Relaxed structures from a DFT study of Cr on Si's site in SiGe (F-43m)

They can include metastable forms and reference structures, such as a clean host or a free molecule. Learned potentials proposed many of the starting structures, and made any amorphous part.

A periodic cell (CrGe128Si127, net moment 2 μB), relaxed in HSE06:
256
Lattice="-11.1025 11.1025 11.1025 11.1025 -11.1025 11.1025 11.1025 11.1025 -11.1025" pbc="T T T"
Si 9.714 9.714 -9.715
Ge 8.326 8.327 -8.326
Si 9.714 6.939 -6.939
Si 6.938 9.715 -6.939
Ge 8.327 5.55 -5.552
Ge 5.551 8.326 -5.552
Ge 11.101 8.327 -5.551
Ge 8.331 11.102 -5.556
Ge 5.551 13.878 -5.552
Ge 13.878 5.564 -5.539
Si 4.162 4.163 -4.164
Si 9.714 4.163 -4.163
Si 15.265 4.163 -4.162
Si 6.939 6.938 -4.164
Si 12.488 6.947 -4.155
Si 4.163 9.714 -4.164
Si 9.714 9.715 -4.163
Si 6.947 12.492 -4.172
Si 4.162 15.266 -4.164
Ge 2.774 2.775 -2.775
Ge 8.326 2.776 -2.775
Ge 13.877 2.775 -2.775
Ge 5.551 5.55 -2.776
Ge 11.101 5.551 -2.775
Ge 8.327 8.326 -2.776
Ge 5.563 11.102 -2.788
Ge 2.774 13.877 -2.776
Ge 5.55 16.653 -2.775
Si 4.16 1.388 -1.385
Si 9.714 1.388 -1.388
Si 15.265 1.388 -1.388
Si 1.387 4.163 -1.388
Si 6.938 4.163 -1.387
Si 12.49 4.163 -1.388
Si 4.163 6.938 -1.388
Si 9.714 6.939 -1.387
Si 6.939 9.714 -1.388
Si 4.176 12.489 -1.401
Ge 2.774 -0.001 0.001
Ge 8.326 0 0
Ge 13.876 0.001 -0.001
Ge 19.429 0 0.001
Ge 0 2.776 0.001
Ge 5.55 2.775 0.001
Ge 11.103 2.774 -0.001
Ge 16.653 2.775 0
Ge 8.331 5.546 0
Ge 2.775 5.551 0
Ge 13.877 5.551 0
Ge 0 8.326 0.001
Ge 5.563 8.314 -0.001
Ge 11.102 8.327 0.001
Ge 2.819 11.058 -0.044
Ge 8.326 11.102 0
Ge 5.551 13.877 0.001
Ge 2.774 16.654 0.001
Ge -0.001 19.43 0
Si 4.163 -1.388 1.388
Si 9.717 -1.385 1.387
Si 15.262 -1.385 1.389
Si 1.387 1.388 1.388
Si 6.938 1.388 1.388
Si 12.49 1.388 1.388
Si 18.041 1.388 1.388
Si -1.389 4.163 1.388
Si 4.163 4.163 1.388
Si 9.717 4.16 1.389
Si 15.262 4.16 1.387
Si 1.387 6.938 1.388
Si 6.947 6.931 1.39
Si 12.49 6.939 1.388
Si 4.176 9.702 1.387
Si 9.714 9.714 1.388
Cr 1.387 12.49 1.388
Si 6.939 12.49 1.388
Si 4.176 15.279 1.389
Si 1.387 18.042 1.388
Ge 2.775 -2.776 2.776
Ge 8.331 -2.771 2.776
Ge 13.877 -2.776 2.776
Ge 0 -0.001 2.775
Ge 5.55 0 2.775
Ge 11.103 0.001 2.777
Ge 16.653 0 2.776
Ge -2.776 2.775 2.775
Ge 2.774 2.776 2.775
Ge 8.326 2.775 2.776
Ge 13.876 2.774 2.777
Ge 16.648 5.546 2.776
Ge -0.001 5.551 2.776
Ge 5.551 5.55 2.776
Ge 11.102 5.551 2.776
Ge 2.774 8.326 2.775
Ge 8.327 8.326 2.776
Ge -0.045 11.058 2.82
Ge 5.551 11.103 2.775
Ge -2.777 13.877 2.775
Ge 2.819 13.922 2.82
Ge 0 16.654 2.775
Si 4.163 -4.163 4.164
Si 9.714 -4.164 4.163
Si 15.264 -4.164 4.163
Si 1.387 -1.388 4.164
Si 6.938 -1.388 4.163
Si 12.49 -1.388 4.164
Si -1.386 1.388 4.161
Si 4.16 1.387 4.161
Si 9.714 1.388 4.164
Si 15.265 1.388 4.164
Si -4.164 4.163 4.163
Si 1.387 4.163 4.164
Si 6.938 4.163 4.163
Si 12.49 4.163 4.164
Si -1.389 6.938 4.164
Si 4.162 6.939 4.163
Si 9.715 6.939 4.163
Si -4.165 9.714 4.164
Si 1.386 9.701 4.177
Si 6.939 9.715 4.163
Si -1.402 12.489 4.177
Si 4.176 12.491 4.177
Si -4.165 15.266 4.163
Si 1.388 15.279 4.177
Ge 5.546 2.776 5.546
Ge 11.101 8.332 5.547
Ge 8.327 -5.551 5.552
Ge 5.551 -2.775 5.552
Ge 11.101 -2.776 5.551
Ge 2.774 0 5.551
Ge 8.326 -0.001 5.551
Ge 13.877 0 5.551
Ge 0 2.775 5.551
Ge 11.102 2.775 5.551
Ge -2.777 5.55 5.552
Ge 2.775 5.55 5.552
Ge 8.325 5.552 5.55
Ge 13.878 5.551 5.551
Ge -5.553 8.326 5.552
Ge -0.001 8.314 5.564
Ge 5.55 8.327 5.551
Ge -2.789 11.102 5.564
Ge 2.774 11.103 5.552
Ge 8.327 11.102 5.552
Ge -5.553 13.878 5.552
Ge 0 13.877 5.552
Ge 5.563 13.879 5.564
Si 9.714 -6.94 6.939
Si 6.939 -4.163 6.94
Si 12.488 -4.172 6.931
Si 4.162 -1.388 6.939
Si 9.714 -1.388 6.939
Si 1.387 1.388 6.939
Si 6.93 1.386 6.931
Si 12.49 1.388 6.939
Si -1.388 4.163 6.939
Si 4.162 4.163 6.939
Si 9.714 4.163 6.938
Si -4.165 6.938 6.94
Si 1.389 6.931 6.948
Si 6.938 6.939 6.939
Si 12.492 6.947 6.931
Si -6.94 9.715 6.939
Si -1.389 9.714 6.94
Si 4.162 9.715 6.939
Si 9.715 9.715 6.939
Si -4.173 12.492 6.948
Si 1.387 12.49 6.94
Si 6.947 12.488 6.948
Ge 8.331 -8.327 8.332
Ge 5.551 -5.551 8.328
Ge 11.101 -5.552 8.327
Ge 2.775 -2.771 8.332
Ge 8.327 -2.775 8.328
Ge 13.878 -2.788 8.315
Ge -0.001 0 8.327
Ge 5.55 -0.001 8.327
Ge 11.102 0 8.327
Ge -2.776 2.776 8.327
Ge 2.775 2.775 8.327
Ge 8.314 2.776 8.315
Ge -0.001 5.546 8.332
Ge 5.549 5.552 8.326
Ge 11.101 5.564 8.315
Ge -8.327 8.327 8.327
Ge -2.777 8.326 8.328
Ge 2.775 8.326 8.328
Ge 8.325 8.328 8.326
Ge -5.557 11.102 8.332
Ge -0.001 11.102 8.327
Ge 5.551 11.102 8.328
Si 9.717 -9.716 9.718
Si 6.938 -6.94 9.715
Si 4.162 -4.164 9.715
Si 9.714 -4.164 9.715
Si 1.386 -1.385 9.718
Si 6.938 -1.388 9.715
Si 12.49 -1.401 9.702
Si -1.389 1.388 9.715
Si 4.163 1.388 9.715
Si 9.701 1.389 9.702
Si -4.164 4.163 9.715
Si 1.388 4.16 9.718
Si 6.937 4.163 9.715
Si 12.489 4.176 9.702
Si -6.94 6.939 9.715
Si -1.388 6.939 9.715
Si 4.162 6.939 9.716
Si 9.714 6.94 9.715
Si -9.716 9.714 9.715
Si -4.164 9.715 9.715
Si 1.387 9.714 9.715
Si 6.938 9.715 9.716
Ge 8.326 -5.552 11.102
Ge 5.55 -2.776 11.102
Ge 2.776 0.001 11.104
Ge 8.326 0 11.103
Ge -0.002 2.774 11.104
Ge 5.55 2.775 11.103
Ge 11.058 2.82 11.059
Ge -2.776 5.551 11.102
Ge 2.775 5.551 11.103
Ge 8.314 5.564 11.102
Ge -5.552 8.327 11.102
Ge 0 8.327 11.103
Ge 5.546 8.332 11.102
Si 6.93 -4.172 12.488
Si 4.163 -1.388 12.491
Si 9.701 -1.401 12.491
Si 1.387 1.388 12.49
Si 6.938 1.388 12.49
Si -1.389 4.163 12.491
Si 4.163 4.163 12.49
Si 9.701 4.176 12.49
Si -4.156 6.947 12.488
Si 1.387 6.939 12.49
Si 6.93 6.947 12.493
Ge 2.775 -2.776 13.878
Ge 8.314 -2.788 13.879
Ge -0.002 0.001 13.877
Ge 5.55 0 13.878
Ge -2.776 2.775 13.878
Ge 2.776 2.774 13.877
Ge -5.539 5.564 13.879
Ge -0.001 5.551 13.878
Ge 5.55 5.551 13.879
Si 4.162 -4.164 15.265
Si 1.388 -1.385 15.263
Si -1.389 1.388 15.266
Si 4.163 1.388 15.266
Si -4.163 4.163 15.266
Si 1.386 4.16 15.263
Ge 2.775 5.546 16.649
Ge 2.775 0 16.654
Ge -0.001 2.775 16.654
Si 1.387 1.388 18.042
Ge 0 0 19.43

A periodic cell (CrGe128Si127, charge -1, net moment 3 μB), relaxed in HSE06:
256
Lattice="-11.1025 11.1025 11.1025 11.1025 -11.1025 11.1025 11.1025 11.1025 -11.1025" pbc="T T T"
Ge 11.103 11.098 -8.327
Si 6.944 9.708 -6.94
Si 12.489 9.706 -6.941
Ge 11.101 8.314 -5.556
Ge 8.329 11.101 -5.553
Ge 13.878 5.562 -5.533
Ge 5.551 8.327 -5.549
Ge 5.551 13.88 -5.55
Si 4.165 4.165 -4.162
Si 15.274 4.166 -4.155
Si 6.942 6.937 -4.166
Si 12.492 6.947 -4.15
Si 4.163 9.717 -4.16
Si 9.715 9.708 -4.168
Si 6.942 12.49 -4.166
Si 4.157 15.26 -4.158
Ge 2.776 2.777 -2.773
Ge 8.326 2.777 -2.776
Ge 13.88 2.776 -2.775
Ge 5.549 5.557 -2.773
Ge 11.101 5.551 -2.775
Ge 8.324 8.328 -2.775
Ge 5.551 11.111 -2.776
Ge 11.101 11.1 -2.778
Ge 2.767 13.877 -2.766
Ge 5.548 16.647 -2.773
Ge 2.777 19.417 -2.77
Si 4.161 1.387 -1.385
Si 9.712 1.386 -1.388
Si 15.268 1.389 -1.386
Si 1.391 4.168 -1.385
Si 6.938 4.165 -1.388
Si 12.49 4.162 -1.388
Si 9.714 6.939 -1.388
Si 4.162 6.951 -1.386
Si 1.393 9.729 -1.387
Si 6.935 9.717 -1.387
Si 4.152 12.48 -1.378
Si 9.713 12.489 -1.39
Si 6.933 15.259 -1.381
Si 4.15 18.014 -1.374
Si 1.389 20.808 -1.385
Ge 13.876 0.003 0
Ge 19.434 -0.004 0.006
Ge 0.008 2.779 0.009
Ge 5.549 2.777 0
Ge 11.101 2.775 0
Ge 16.656 2.775 0.003
Ge 13.877 5.55 0.001
Ge 2.774 5.561 0.001
Ge 8.328 5.551 0.001
Ge 5.553 8.332 0.01
Ge 11.102 8.327 0.001
Ge 2.755 11.11 0.015
Ge 8.324 11.105 0.001
Ge 5.54 13.876 0.009
Ge 2.762 16.61 0.014
Ge 0.002 19.418 0.002
Si 9.718 -1.384 1.388
Si 15.262 -1.384 1.389
Si 1.388 1.385 1.388
Si 6.936 1.387 1.387
Si 12.49 1.39 1.388
Si 18.045 1.387 1.39
Si -1.385 4.168 1.391
Si 4.161 4.168 1.386
Si 9.715 4.162 1.388
Si 15.266 4.162 1.389
Si 6.942 6.94 1.387
Si 12.49 6.939 1.388
Si 1.388 6.954 1.388
Si -1.383 9.731 1.395
Si 4.159 9.731 1.382
Si 9.714 9.716 1.387
Si 6.936 12.49 1.392
Cr 1.387 12.657 1.388
Si 4.17 15.252 1.431
Si 1.388 18.023 1.388
Si -1.385 20.808 1.39
Ge 8.334 -2.771 2.774
Ge 13.878 -2.776 2.777
Ge 5.546 -0.004 2.771
Ge 11.104 0.003 2.776
Ge 16.657 -0.003 2.777
Ge -2.774 2.777 2.777
Ge 2.767 2.779 2.768
Ge 8.324 2.775 2.774
Ge 13.88 2.774 2.777
Ge 11.104 5.55 2.776
Ge 0.001 5.561 2.775
Ge 5.549 5.557 2.774
Ge 2.777 8.342 2.778
Ge 8.329 8.327 2.776
Ge 0.02 11.11 2.761
Ge 5.554 11.104 2.788
Ge -2.765 13.876 2.767
Ge 0.014 16.611 2.763
Ge -2.77 19.417 2.778
Ge 2.774 19.418 2.775
Ge 2.894 13.852 2.901
Si 4.145 1.385 4.146
Si 4.166 -4.168 4.167
Si 9.718 -4.163 4.163
Si 15.267 -4.164 4.164
Si 6.937 -1.389 4.16
Si 12.492 -1.387 4.164
Si -1.386 1.387 4.162
Si 9.712 1.389 4.163
Si 15.269 1.386 4.165
Si -4.163 4.165 4.165
Si 1.385 4.168 4.162
Si 6.933 4.165 4.157
Si 12.491 4.162 4.165
Si 4.16 6.946 4.161
Si 9.715 6.94 4.16
Si -1.387 6.951 4.163
Si -4.16 9.717 4.164
Si 1.382 9.728 4.164
Si 6.944 9.715 4.165
Si -1.377 12.48 4.155
Si -4.158 15.259 4.157
Si 1.429 15.255 4.176
Si -1.375 18.014 4.151
Si 4.248 12.495 4.251
Ge 11.102 -2.776 5.548
Ge 2.771 -0.004 5.547
Ge 8.321 -0.001 5.545
Ge 5.522 2.777 5.523
Ge -2.774 5.557 5.55
Ge 2.773 5.556 5.55
Ge 8.324 5.554 5.545
Ge 11.104 8.333 5.544
Ge 0.008 13.877 5.543
Ge -2.773 16.647 5.549
Ge 8.333 -5.549 5.554
Ge 5.551 -2.776 5.552
Ge 13.878 0.002 5.553
Ge -0.001 2.777 5.55
Ge 11.1 2.776 5.551
Ge 13.879 5.551 5.552
Ge -5.549 8.328 5.552
Ge 0.009 8.331 5.556
Ge 5.551 8.329 5.552
Ge -2.776 11.111 5.552
Ge 2.787 11.103 5.557
Ge 8.332 11.102 5.558
Ge -5.549 13.88 5.552
Ge 5.613 13.88 5.614
Si 9.721 -6.937 6.946
Si 6.941 -4.163 6.941
Si 12.492 -4.164 6.935
Si 4.159 -1.389 6.938
Si 9.713 -1.388 6.933
Si 1.386 1.387 6.937
Si 6.897 1.387 6.897
Si 12.486 1.387 6.941
Si -1.389 4.165 6.939
Si 4.157 4.165 6.934
Si 9.706 4.166 6.932
Si -4.166 6.937 6.942
Si 1.386 6.938 6.944
Si 6.937 6.94 6.938
Si 12.488 6.947 6.927
Si -6.94 9.708 6.945
Si -1.388 9.717 6.937
Si 4.165 9.714 6.946
Si 9.718 9.713 6.941
Si -4.166 12.49 6.943
Si 1.391 12.49 6.938
Si -1.382 15.259 6.935
Si 6.981 12.489 6.982
Ge 5.554 -5.549 8.334
Ge 11.105 -5.546 8.33
Ge 2.774 -2.769 8.336
Ge 8.327 -2.774 8.327
Ge 13.869 -2.772 8.324
Ge 5.545 -0.001 8.321
Ge 11.091 0.001 8.322
Ge -2.778 2.777 8.327
Ge 2.774 2.775 8.325
Ge 8.265 2.777 8.265
Ge 0 5.55 8.329
Ge 5.545 5.553 8.325
Ge 11.103 5.562 8.31
Ge -2.776 8.327 8.326
Ge 2.776 8.326 8.331
Ge 8.327 8.326 8.328
Ge -5.554 11.101 8.33
Ge 0 11.105 8.326
Ge 5.557 11.102 8.334
Ge 8.356 -8.325 8.356
Si 9.629 1.393 9.629
Si 9.732 -9.718 9.733
Si 6.945 -6.937 9.722
Si 4.162 -4.162 9.719
Si 9.718 -4.156 9.719
Si 1.387 -1.383 9.72
Si 6.934 -1.388 9.714
Si 4.162 1.389 9.713
Si 1.387 4.162 9.716
Si 6.932 4.165 9.707
Si 12.449 4.153 9.704
Si -1.389 6.938 9.715
Si 4.16 6.939 9.717
Si 9.712 6.935 9.712
Si -4.169 9.708 9.716
Si 1.386 9.716 9.715
Si 6.941 9.713 9.719
Ge 10.984 2.75 10.978
Ge 8.329 -5.546 11.106
Ge 5.549 -2.776 11.103
Ge 11.101 -2.76 11.101
Ge 2.776 0.003 11.105
Ge 8.324 0.001 11.092
Ge -0.001 2.774 11.102
Ge 5.551 2.776 11.101
Ge -2.777 5.55 11.102
Ge 2.775 5.549 11.105
Ge 8.312 5.56 11.104
Ge -5.557 8.314 11.102
Ge 0 8.327 11.103
Ge 5.544 8.332 11.105
Ge -8.328 11.098 11.104
Ge -2.779 11.1 11.102
Si 9.708 4.149 12.448
Si 6.936 -4.163 12.493
Si 4.164 -1.386 12.492
Si 1.388 1.391 12.491
Si 6.942 1.387 12.487
Si -1.389 4.162 12.49
Si 4.164 4.162 12.492
Si -4.153 6.945 12.493
Si 1.388 6.939 12.491
Si 6.928 6.945 12.489
Si -6.942 9.706 12.489
Ge 5.55 -5.552 13.878
Ge 2.776 -2.775 13.878
Ge 8.325 -2.77 13.869
Ge -0.001 0.003 13.876
Ge 5.553 0.002 13.878
Ge -2.776 2.776 13.881
Ge 2.777 2.774 13.88
Ge 0 5.549 13.877
Ge 5.552 5.55 13.88
Ge -5.537 5.56 13.878
Si 4.164 -4.164 15.267
Si 1.388 -1.383 15.262
Si -1.387 1.389 15.269
Si 4.165 1.386 15.269
Si -4.157 4.165 15.275
Si 1.388 4.162 15.266
Ge 2.777 -0.003 16.658
Ge 0.002 2.775 16.657
Ge 2.775 5.55 16.652
Si 1.389 1.387 18.045
Ge 0.005 -0.004 19.434

A periodic cell (CrGe128Si127, net moment 2 μB), relaxed in DD-r2SCAN (7.7% exact exchange):
256
Lattice="-11.0769 11.0769 11.0769 11.0769 -11.0769 11.0769 11.0769 11.0769 -11.0769" pbc="T T T"
Si 9.691 9.692 -9.692
Ge 8.306 8.308 -8.307
Si 9.691 6.923 -6.923
Si 6.922 9.693 -6.923
Ge 8.307 5.538 -5.539
Ge 13.845 5.549 -5.527
Ge 5.538 8.308 -5.539
Ge 11.075 8.308 -5.538
Ge 8.31 11.077 -5.542
Ge 5.537 13.847 -5.539
Si 4.152 4.153 -4.153
Si 9.691 4.154 -4.153
Si 15.23 4.154 -4.153
Si 6.922 6.923 -4.154
Si 4.153 9.692 -4.154
Si 9.691 9.694 -4.154
Si 6.929 12.464 -4.161
Si 4.152 15.231 -4.154
Si 12.458 6.93 -4.147
Ge 2.768 2.769 -2.769
Ge 8.306 2.77 -2.768
Ge 13.845 2.769 -2.769
Ge 5.538 5.538 -2.77
Ge 11.076 5.539 -2.768
Ge 8.308 8.307 -2.77
Ge 5.548 11.077 -2.78
Ge 2.768 13.846 -2.769
Ge 5.536 16.615 -2.768
Si 4.15 1.385 -1.381
Si 9.691 1.385 -1.384
Si 15.23 1.384 -1.385
Si 1.384 4.154 -1.384
Si 6.922 4.154 -1.383
Si 12.461 4.154 -1.385
Si 4.153 6.922 -1.385
Si 9.692 6.923 -1.384
Si 6.923 9.693 -1.385
Si 4.163 12.46 -1.395
Ge 2.767 -0.001 0.002
Ge 8.306 0.001 0.001
Ge 13.844 0.001 -0.001
Ge 19.383 0 0.001
Ge 0 2.77 0.001
Ge 5.537 2.769 0.001
Ge 11.077 2.768 -0.001
Ge 16.614 2.768 0
Ge 2.768 5.538 0
Ge 8.311 5.534 0
Ge 13.845 5.538 0
Ge 0 8.307 0.001
Ge 5.549 8.297 0
Ge 11.076 8.308 0.001
Ge 2.804 11.041 -0.036
Ge 8.307 11.077 0
Ge 5.537 13.846 0.001
Ge 2.767 16.615 0.001
Ge -0.002 19.385 0
Si 4.152 -1.385 1.386
Si 9.693 -1.382 1.385
Si 15.227 -1.382 1.386
Si 1.383 1.385 1.385
Si 6.921 1.385 1.386
Si 12.46 1.385 1.385
Si 17.999 1.384 1.385
Si -1.386 4.154 1.385
Si 4.153 4.154 1.385
Si 9.694 4.151 1.386
Si 15.227 4.151 1.384
Si 1.384 6.923 1.385
Si 6.929 6.916 1.387
Si 12.461 6.923 1.385
Si 4.163 9.682 1.383
Si 9.691 9.692 1.385
Cr 1.383 12.462 1.385
Si 6.922 12.461 1.384
Si 4.163 15.241 1.387
Si 1.383 18 1.385
Ge 2.767 -2.769 2.77
Ge 8.31 -2.765 2.771
Ge 13.844 -2.769 2.77
Ge -0.001 -0.001 2.769
Ge 5.536 0 2.77
Ge 11.077 0.001 2.771
Ge 16.614 0.001 2.769
Ge -2.77 2.769 2.769
Ge 2.767 2.77 2.769
Ge 8.307 2.769 2.77
Ge 13.844 2.768 2.77
Ge -0.001 5.538 2.77
Ge 5.538 5.538 2.77
Ge 11.077 5.538 2.769
Ge 16.61 5.534 2.77
Ge 2.768 8.308 2.769
Ge 8.308 8.307 2.77
Ge -0.037 11.041 2.806
Ge 5.537 11.077 2.769
Ge -2.77 13.845 2.77
Ge 2.804 13.882 2.805
Ge -0.001 16.615 2.769
Si 4.153 -4.153 4.155
Si 9.691 -4.154 4.154
Si 15.229 -4.154 4.154
Si 1.383 -1.385 4.155
Si 6.922 -1.384 4.154
Si 12.46 -1.385 4.155
Si -1.383 1.386 4.152
Si 4.15 1.384 4.153
Si 9.691 1.384 4.155
Si 15.23 1.385 4.154
Si -4.155 4.154 4.154
Si 1.383 4.154 4.155
Si 6.922 4.153 4.154
Si 12.46 4.154 4.154
Si -1.386 6.922 4.155
Si 4.152 6.923 4.154
Si 9.692 6.923 4.154
Si -4.156 9.692 4.155
Si 1.382 9.682 4.165
Si 6.922 9.692 4.153
Si -1.396 12.46 4.165
Si 4.163 12.463 4.164
Si -4.155 15.23 4.154
Si 1.385 15.241 4.165
Ge 8.308 -5.538 5.54
Ge 5.538 -2.769 5.54
Ge 11.075 -2.77 5.538
Ge 2.767 0 5.54
Ge 8.306 -0.001 5.539
Ge 13.845 0 5.539
Ge -0.001 2.769 5.539
Ge 5.533 2.769 5.535
Ge 11.076 2.769 5.539
Ge -2.771 5.538 5.54
Ge 2.768 5.538 5.54
Ge 8.306 5.539 5.538
Ge 13.845 5.539 5.538
Ge -5.541 8.307 5.54
Ge 5.537 8.308 5.538
Ge 11.076 8.312 5.534
Ge 2.768 11.077 5.538
Ge 8.307 11.076 5.539
Ge -5.54 13.847 5.54
Ge -0.001 13.846 5.539
Ge 5.549 13.846 5.55
Ge -0.002 8.297 5.55
Ge -2.781 11.077 5.55
Si 9.692 -6.924 6.924
Si 6.923 -4.154 6.924
Si 12.459 -4.161 6.916
Si 4.152 -1.384 6.924
Si 9.692 -1.384 6.924
Si 1.383 1.385 6.924
Si 6.914 1.382 6.917
Si 12.46 1.385 6.923
Si -1.385 4.154 6.924
Si 4.152 4.153 6.924
Si 9.691 4.154 6.923
Si -4.156 6.923 6.924
Si 1.385 6.916 6.931
Si 6.921 6.923 6.923
Si 12.462 6.93 6.916
Si -6.925 9.693 6.924
Si -1.386 9.692 6.925
Si 4.152 9.692 6.923
Si 9.692 9.692 6.923
Si -4.162 12.464 6.931
Si 1.384 12.461 6.923
Si 6.929 12.459 6.93
Ge 8.311 -8.308 8.312
Ge 5.538 -5.538 8.309
Ge 11.076 -5.539 8.308
Ge 2.768 -2.765 8.312
Ge 8.308 -2.769 8.309
Ge 13.846 -2.78 8.297
Ge -0.001 0.001 8.309
Ge 5.536 -0.001 8.309
Ge 11.076 0 8.308
Ge -2.77 2.77 8.308
Ge 2.768 2.769 8.309
Ge 8.295 2.769 8.297
Ge -0.002 5.535 8.313
Ge 5.536 5.539 8.308
Ge 11.075 5.549 8.297
Ge -8.309 8.308 8.308
Ge -2.771 8.307 8.31
Ge 2.768 8.307 8.309
Ge 8.306 8.308 8.307
Ge -5.544 11.077 8.313
Ge -0.001 11.077 8.308
Ge 5.538 11.076 8.308
Si 9.694 -9.693 9.695
Si 6.922 -6.924 9.693
Si 4.152 -4.154 9.693
Si 9.692 -4.154 9.693
Si 1.383 -1.382 9.695
Si 6.922 -1.384 9.693
Si 12.462 -1.395 9.682
Si -1.386 1.385 9.693
Si 4.153 1.385 9.693
Si 9.681 1.386 9.683
Si -4.155 4.154 9.693
Si 1.384 4.152 9.696
Si 6.921 4.154 9.693
Si 12.458 4.164 9.682
Si -6.925 6.923 9.693
Si -1.386 6.923 9.694
Si 4.152 6.923 9.693
Si 9.691 6.924 9.692
Si -9.694 9.692 9.693
Si -4.156 9.693 9.694
Si 1.383 9.692 9.692
Si 6.922 9.692 9.693
Ge 11.04 2.805 11.041
Ge 8.306 -5.539 11.077
Ge 5.537 -2.77 11.077
Ge 2.769 0.001 11.079
Ge 8.307 0 11.078
Ge -0.002 2.769 11.079
Ge 5.537 2.769 11.078
Ge -2.77 5.539 11.078
Ge 2.767 5.539 11.078
Ge 8.295 5.549 11.077
Ge -5.54 8.308 11.078
Ge -0.001 8.308 11.078
Ge 5.533 8.312 11.077
Si 6.915 -4.161 12.46
Si 4.154 -1.385 12.462
Si 9.681 -1.395 12.464
Si 1.384 1.385 12.462
Si 6.922 1.384 12.462
Si -1.386 4.154 12.463
Si 4.153 4.154 12.462
Si 9.681 4.164 12.46
Si -4.148 6.931 12.46
Si 1.383 6.923 12.462
Si 6.914 6.93 12.464
Ge 2.768 -2.769 13.846
Ge 8.296 -2.78 13.847
Ge -0.001 0.001 13.846
Ge 5.538 0 13.847
Ge -2.77 2.769 13.846
Ge 2.769 2.768 13.846
Ge -5.529 5.549 13.847
Ge -0.001 5.538 13.847
Ge 5.537 5.539 13.847
Si 4.153 -4.154 15.231
Si 1.385 -1.382 15.229
Si -1.386 1.384 15.231
Si 4.153 1.385 15.232
Si -4.154 4.154 15.231
Si 1.383 4.151 15.229
Ge 2.768 0.001 16.616
Ge -0.001 2.768 16.615
Ge 2.769 5.534 16.612
Si 1.383 1.385 18
Ge -0.001 0 19.385
